Relaxed surfaces of PtFe8 (I4/mmm)

Miller indices refer to the conventional cell with roughly a = 2.9 Å, c = 27.0 Å. A slab's termination, or an adsorbate's site, needn't be the most stable one. Unless it was free, the lattice is the bulk crystal's, which may come from another functional.

A (001) slab with Fe6Pt beyond the crystal's formula (Fe30Pt4, net moment 85.5 μB), relaxed in r2SCAN:
34
Lattice="4.0728 0 0 0 4.0728 0 0 0 37.3896" pbc="T T F"
Pt 0 0 7.004
Fe 2.036 2.036 6.963
Fe 2.036 0 8.476
Fe 0 2.036 8.476
Fe 2.036 2.036 9.895
Fe 0 0 9.95
Fe 2.036 0 11.347
Fe 0 2.036 11.347
Fe 0 0 12.777
Fe 2.036 2.036 12.763
Fe 2.036 0 14.194
Fe 0 2.036 14.194
Fe 0 0 15.621
Fe 2.036 2.036 15.623
Fe 2.036 0 17.02
Fe 0 2.036 17.02
Pt 0 0 18.695
Pt 2.036 2.036 18.695
Fe 2.036 0 20.37
Fe 0 2.036 20.37
Fe 0 0 21.769
Fe 2.036 2.036 21.767
Fe 2.036 0 23.195
Fe 0 2.036 23.195
Fe 0 0 24.612
Fe 2.036 2.036 24.626
Fe 2.036 0 26.042
Fe 0 2.036 26.042
Fe 0 0 27.439
Fe 2.036 2.036 27.495
Fe 2.036 0 28.914
Fe 0 2.036 28.914
Pt 0 0 30.385
Fe 2.036 2.036 30.426

A (001) slab with Fe2Pt beyond the crystal's formula (Fe26Pt4, net moment 74.8 μB), relaxed in r2SCAN:
30
Lattice="4.0728 0 0 0 4.0728 0 0 0 34.5958" pbc="T T F"
Pt 0 0 7.033
Fe 2.036 2.036 6.987
Fe 2.036 0 8.505
Fe 0 2.036 8.505
Fe 2.036 2.036 9.921
Fe 0 0 9.972
Fe 2.036 0 11.372
Fe 0 2.036 11.372
Fe 0 0 12.81
Fe 2.036 2.036 12.792
Fe 2.036 0 14.223
Fe 0 2.036 14.223
Fe 0 0 15.624
Fe 2.036 2.036 15.624
Pt 2.036 0 17.298
Pt 0 2.036 17.298
Fe 0 0 18.972
Fe 2.036 2.036 18.972
Fe 2.036 0 20.373
Fe 0 2.036 20.373
Fe 0 0 21.786
Fe 2.036 2.036 21.803
Fe 2.036 0 23.224
Fe 0 2.036 23.224
Fe 0 0 24.623
Fe 2.036 2.036 24.675
Fe 2.036 0 26.091
Fe 0 2.036 26.091
Pt 0 0 27.563
Fe 2.036 2.036 27.609

A (001) slab with Pt beyond the crystal's formula (Fe8Pt2, net moment 23.4 μB), relaxed in r2SCAN:
10
Lattice="2.8799 0 0 0 2.8799 0 0 0 27.4781" pbc="T T F"
Pt 0 0 7.2
Fe 1.44 1.44 8.724
Fe 0 0 10.19
Fe 1.44 1.44 11.6
Fe 0 0 13.028
Fe 1.44 1.44 14.45
Fe 0 0 15.878
Fe 1.44 1.44 17.288
Fe 0 0 18.754
Pt 1.44 1.44 20.278

A (001) slab with Fe6Pt2 beyond the crystal's formula (Fe14Pt3, net moment 40.5 μB), relaxed in r2SCAN:
17
Lattice="2.8799 0 0 0 2.8799 0 0 0 37.3896" pbc="T T F"
Pt 0 0 6.962
Fe 1.44 1.44 8.483
Fe 0 0 9.948
Fe 1.44 1.44 11.354
Fe 0 0 12.782
Fe 1.44 1.44 14.206
Fe 0 0 15.628
Fe 1.44 1.44 17.024
Pt 0 0 18.695
Fe 1.44 1.44 20.366
Fe 0 0 21.762
Fe 1.44 1.44 23.184
Fe 0 0 24.608
Fe 1.44 1.44 26.036
Fe 0 0 27.442
Fe 1.44 1.44 28.907
Pt 0 0 30.428
